Relaxed surfaces of In5TaRh6 (Cmmm)

Miller indices refer to the conventional cell with roughly a = 4.4 Å, b = 13.0 Å, c = 7.0 Å. A slab's termination, or an adsorbate's site, needn't be the most stable one. Unless it was free, the lattice is the bulk crystal's, which may come from another functional.

A (010) slab (10 In, 12 Rh and 2 Ta atoms), relaxed in r2SCAN:
24
Lattice="4.3621 0 0 0 6.9147 0 0 0 25.805" pbc="T T F"
In 0 3.457 7.215
In 0 0 7.303
Rh 2.181 1.812 7.647
Rh 2.181 5.103 7.647
In 2.181 0 9.616
Ta 2.181 3.457 9.576
Rh 0 1.861 9.658
Rh 0 5.054 9.658
In 0 0 11.781
Rh 2.181 1.752 11.775
In 0 3.457 11.834
Rh 2.181 5.162 11.775
In 2.181 0 14.024
Rh 0 1.752 14.03
In 2.181 3.457 13.971
Rh 0 5.162 14.03
Rh 2.181 1.861 16.147
Rh 2.181 5.054 16.147
In 0 0 16.188
Ta 0 3.457 16.229
Rh 0 1.812 18.158
Rh 0 5.103 18.158
In 2.181 0 18.502
In 2.181 3.457 18.59

A (010) slab with H added as an adsorbate (1 H, 20 In, 24 Rh and 4 Ta atoms), relaxed in r2SCAN with the first 32 atoms held:
49
Lattice="4.3621 6.9147 0 -4.3621 6.9147 0 0 0 25.805" pbc="T T F"
In 0 3.457 5.965
In 0 10.372 5.965
In 0 0 6.053
In 0 6.915 6.053
Rh -2.181 5.103 6.397
Rh 2.181 5.103 6.397
Rh -2.181 8.726 6.397
Rh 2.181 8.726 6.397
Ta -2.181 3.457 8.326
Ta 2.181 3.457 8.326
Rh 0 1.861 8.408
Rh 0 5.054 8.408
In -2.181 6.915 8.366
In 2.181 6.915 8.366
Rh 0 8.776 8.408
Rh 0 11.968 8.408
In 0 0 10.531
Rh -2.181 5.162 10.525
Rh 2.181 5.162 10.525
In 0 6.915 10.531
Rh -2.181 8.667 10.525
Rh 2.181 8.667 10.525
In 0 3.457 10.584
In 0 10.372 10.584
In -2.181 3.457 12.721
In 2.181 3.457 12.721
Rh 0 1.752 12.78
Rh 0 5.162 12.78
In -2.181 6.915 12.774
In 2.181 6.915 12.774
Rh 0 8.667 12.78
Rh 0 12.077 12.78
In -0.001 0.035 14.943
Rh -2.229 5.061 14.886
Rh 2.236 5.063 14.886
In 0.003 6.896 14.945
Rh -2.183 8.776 14.908
Rh 2.181 8.777 14.907
Ta 0.001 3.467 14.975
Ta 0 10.353 14.969
Rh 0 1.874 16.933
Rh 0 5.068 16.888
Rh -0.002 8.716 16.902
Rh -0.008 12.142 17.003
In -2.213 3.514 17.337
In 2.209 3.512 17.34
In -2.178 6.904 17.272
In 2.174 6.909 17.277
H 0.109 12.071 18.599

A (010) slab with H added as an adsorbate (1 H, 20 In, 24 Rh and 4 Ta atoms), relaxed in r2SCAN with the first 32 atoms held:
49
Lattice="4.3621 6.9147 0 -4.3621 6.9147 0 0 0 25.805" pbc="T T F"
In 0 3.457 5.965
In 0 10.372 5.965
In 0 0 6.053
In 0 6.915 6.053
Rh -2.181 5.103 6.397
Rh 2.181 5.103 6.397
Rh -2.181 8.726 6.397
Rh 2.181 8.726 6.397
Ta -2.181 3.457 8.326
Ta 2.181 3.457 8.326
Rh 0 1.861 8.408
Rh 0 5.054 8.408
In -2.181 6.915 8.366
In 2.181 6.915 8.366
Rh 0 8.776 8.408
Rh 0 11.968 8.408
In 0 0 10.531
Rh -2.181 5.162 10.525
Rh 2.181 5.162 10.525
In 0 6.915 10.531
Rh -2.181 8.667 10.525
Rh 2.181 8.667 10.525
In 0 3.457 10.584
In 0 10.372 10.584
In -2.181 3.457 12.721
In 2.181 3.457 12.721
Rh 0 1.752 12.78
Rh 0 5.162 12.78
In -2.181 6.915 12.774
In 2.181 6.915 12.774
Rh 0 8.667 12.78
Rh 0 12.077 12.78
Ta 0 3.457 14.933
Rh -2.181 5.066 14.892
Rh 2.181 5.066 14.892
Rh -2.181 8.764 14.892
Rh 2.181 8.764 14.892
In 0 0.069 14.97
In 0 6.846 14.97
Ta 0 10.372 14.975
Rh 0 8.663 16.872
Rh 0 12.081 16.872
Rh 0 2.009 17.001
Rh 0 4.905 17.001
In -2.181 6.915 17.268
In 2.181 6.915 17.268
In -2.058 10.372 17.338
In 2.058 10.372 17.338
H 0 3.457 18.113

A (010) slab with S added as an adsorbate (20 In, 24 Rh, 1 S and 4 Ta atoms), relaxed in r2SCAN with the first 32 atoms held:
49
Lattice="4.3621 6.9147 0 -4.3621 6.9147 0 0 0 25.805" pbc="T T F"
In 0 3.457 5.965
In 0 10.372 5.965
In 0 0 6.053
In 0 6.915 6.053
Rh -2.181 5.103 6.397
Rh 2.181 5.103 6.397
Rh -2.181 8.726 6.397
Rh 2.181 8.726 6.397
Ta -2.181 3.457 8.326
Ta 2.181 3.457 8.326
Rh 0 1.861 8.408
Rh 0 5.054 8.408
In -2.181 6.915 8.366
In 2.181 6.915 8.366
Rh 0 8.776 8.408
Rh 0 11.968 8.408
In 0 0 10.531
Rh -2.181 5.162 10.525
Rh 2.181 5.162 10.525
In 0 6.915 10.531
Rh -2.181 8.667 10.525
Rh 2.181 8.667 10.525
In 0 3.457 10.584
In 0 10.372 10.584
In -2.181 3.457 12.721
In 2.181 3.457 12.721
Rh 0 1.752 12.78
Rh 0 5.162 12.78
In -2.181 6.915 12.774
In 2.181 6.915 12.774
Rh 0 8.667 12.78
Rh 0 12.077 12.78
Rh 2.18 5.021 14.904
Rh -2.175 5.081 14.903
In 0.015 6.933 14.906
In 4.352 6.913 14.942
Rh -2.217 8.773 14.932
Rh 2.205 8.781 14.898
Ta -0.018 3.444 14.97
Ta 0.012 10.374 14.956
Rh 0.009 5.121 16.868
Rh 0.05 8.733 16.876
Rh 0 11.987 16.889
Rh -0.158 1.776 16.974
In -2.103 6.852 17.244
In 2.137 6.89 17.232
In -2.154 10.391 17.335
In 2.163 10.397 17.356
S -3.113 8.54 18.862

A (010) slab with S added as an adsorbate (20 In, 24 Rh, 1 S and 4 Ta atoms), relaxed in r2SCAN with the first 32 atoms held:
49
Lattice="4.3621 6.9147 0 -4.3621 6.9147 0 0 0 25.805" pbc="T T F"
In 0 3.457 5.965
In 0 10.372 5.965
In 0 0 6.053
In 0 6.915 6.053
Rh -2.181 5.103 6.397
Rh 2.181 5.103 6.397
Rh -2.181 8.726 6.397
Rh 2.181 8.726 6.397
Ta -2.181 3.457 8.326
Ta 2.181 3.457 8.326
Rh 0 1.861 8.408
Rh 0 5.054 8.408
In -2.181 6.915 8.366
In 2.181 6.915 8.366
Rh 0 8.776 8.408
Rh 0 11.968 8.408
In 0 0 10.531
Rh -2.181 5.162 10.525
Rh 2.181 5.162 10.525
In 0 6.915 10.531
Rh -2.181 8.667 10.525
Rh 2.181 8.667 10.525
In 0 3.457 10.584
In 0 10.372 10.584
In -2.181 3.457 12.721
In 2.181 3.457 12.721
Rh 0 1.752 12.78
Rh 0 5.162 12.78
In -2.181 6.915 12.774
In 2.181 6.915 12.774
Rh 0 8.667 12.78
Rh 0 12.077 12.78
Ta 0 3.457 14.912
Rh -2.165 5.06 14.892
Rh 2.165 5.06 14.892
Rh -2.197 8.77 14.892
Rh 2.197 8.77 14.892
In 0 0.066 14.974
In 0 6.849 14.974
Ta 0 10.372 14.993
Rh 0 8.66 16.873
Rh 0 12.085 16.873
Rh 0 1.996 17.021
Rh 0 4.918 17.021
In -2.181 6.915 17.268
In 2.181 6.915 17.268
In -2.025 10.372 17.408
In 2.025 10.372 17.408
S 0 3.457 18.901

A (010) slab with S added as an adsorbate (20 In, 24 Rh, 1 S and 4 Ta atoms), relaxed in r2SCAN with the first 32 atoms held:
49
Lattice="4.3621 6.9147 0 -4.3621 6.9147 0 0 0 25.805" pbc="T T F"
In 0 3.457 5.965
In 0 10.372 5.965
In 0 0 6.053
In 0 6.915 6.053
Rh -2.181 5.103 6.397
Rh 2.181 5.103 6.397
Rh -2.181 8.726 6.397
Rh 2.181 8.726 6.397
Ta -2.181 3.457 8.326
Ta 2.181 3.457 8.326
Rh 0 1.861 8.408
Rh 0 5.054 8.408
In -2.181 6.915 8.366
In 2.181 6.915 8.366
Rh 0 8.776 8.408
Rh 0 11.968 8.408
In 0 0 10.531
Rh -2.181 5.162 10.525
Rh 2.181 5.162 10.525
In 0 6.915 10.531
Rh -2.181 8.667 10.525
Rh 2.181 8.667 10.525
In 0 3.457 10.584
In 0 10.372 10.584
In -2.181 3.457 12.721
In 2.181 3.457 12.721
Rh 0 1.752 12.78
Rh 0 5.162 12.78
In -2.181 6.915 12.774
In 2.181 6.915 12.774
Rh 0 8.667 12.78
Rh 0 12.077 12.78
Rh -2.174 5.058 14.9
Rh 2.172 5.065 14.905
In -4.36 6.915 14.905
Rh -2.174 8.772 14.9
Rh 2.172 8.765 14.905
Ta -0.002 3.433 14.992
In 0 6.915 14.963
Ta -0.002 10.396 14.992
Rh 0.007 1.729 16.903
Rh -0.016 5.075 16.897
Rh -0.016 8.755 16.897
Rh 0.007 12.101 16.903
In 2.178 3.469 17.318
In 2.178 10.361 17.318
In -2.238 6.915 17.411
In 2.268 6.915 17.439
S 0.034 6.915 18.771
